Relaxed point defects in HfZr2C3 (P-3m1)

Each is one defect in a periodic cell, named by the atoms that it adds and removes. Nearby atoms may have rearranged, and its site needn't be the most stable one. Unless it was free, the lattice is the bulk crystal's, which may come from another functional.

One interstitial Cu atom (C36CuHf12Zr24), relaxed in r2SCAN with the lattice free:
73
Lattice="-3.335 -5.7764 8.1613 -6.67 0 -8.1613 3.335 -5.7764 -8.1613" pbc="T T T"
C -3.331 -5.786 -12.214
C -5.009 -2.887 -12.214
Zr -3.299 -7.698 -10.91
Zr -5.02 -4.828 -10.839
Zr -1.645 -4.825 -10.839
C -4.973 -6.721 -9.513
C -1.636 -6.728 -9.504
C -3.333 -3.852 -9.476
Hf -4.76 -8.532 -8.25
Hf 0.016 -5.776 -8.156
Hf -3.293 -5.745 -8.161
Hf -4.993 -2.941 -8.161
Hf -1.714 -2.87 -8.161
Cu -6.668 -9.628 -7.511
C -4.98 -10.602 -6.826
C -6.669 -7.679 -6.826
C -3.292 -7.679 -6.834
C 0.008 -7.705 -6.83
C -4.998 -4.821 -6.825
C -1.662 -4.809 -6.825
C 1.649 -4.828 -6.826
C -6.668 -1.975 -6.834
C -3.341 -1.926 -6.825
Zr -3.329 -9.628 -5.453
Zr -5.005 -6.736 -5.464
Zr -1.649 -6.734 -5.451
Zr 1.667 -6.744 -5.453
Zr -6.671 -3.87 -5.451
Zr -3.333 -3.852 -5.456
Zr 0 -3.858 -5.464
Zr -4.995 -0.962 -5.464
Zr -6.668 -9.628 -5.188
C -4.995 -8.659 -4.052
C -1.67 -8.663 -4.09
C -6.673 -5.777 -4.082
C -3.336 -5.779 -4.092
C 0.004 -5.782 -4.082
C -8.331 -2.887 -4.09
C -5.001 -2.887 -4.092
C -1.664 -2.891 -4.092
Zr -1.66 -10.585 -2.714
Zr -6.67 -7.68 -2.678
Zr -3.354 -7.676 -2.749
Zr 0.004 -7.711 -2.714
Zr -8.344 -4.813 -2.714
Zr -5 -4.814 -2.726
Zr -1.667 -4.815 -2.726
Zr -0.012 -1.959 -2.749
Zr -3.333 -1.928 -2.726
C -3.364 -9.614 -1.352
C 0.002 -9.628 -1.386
C -8.333 -6.774 -1.352
C -1.696 -6.718 -1.356
C -6.634 -3.837 -1.356
C -1.67 -1.001 -1.356
C -5.027 -6.721 -1.343
C -3.333 -3.852 -1.341
C -0.002 -3.884 -1.343
Hf -1.902 -8.524 -0.089
Hf -0.003 -0.277 -0.089
Hf -6.677 -5.766 0.005
Hf -0.004 -5.791 0.005
Hf -3.373 -5.74 -0.005
Hf -4.948 -2.874 -0.005
Hf -1.679 -2.942 -0.005
C -3.375 -7.679 1.327
C -5.002 -4.808 1.331
C -1.671 -4.82 1.331
Zr -5.015 -6.729 2.711
Zr -1.668 -6.737 2.709
Zr -3.333 -3.852 2.715
C -6.666 -5.773 4.079
C -3.334 -5.783 4.071
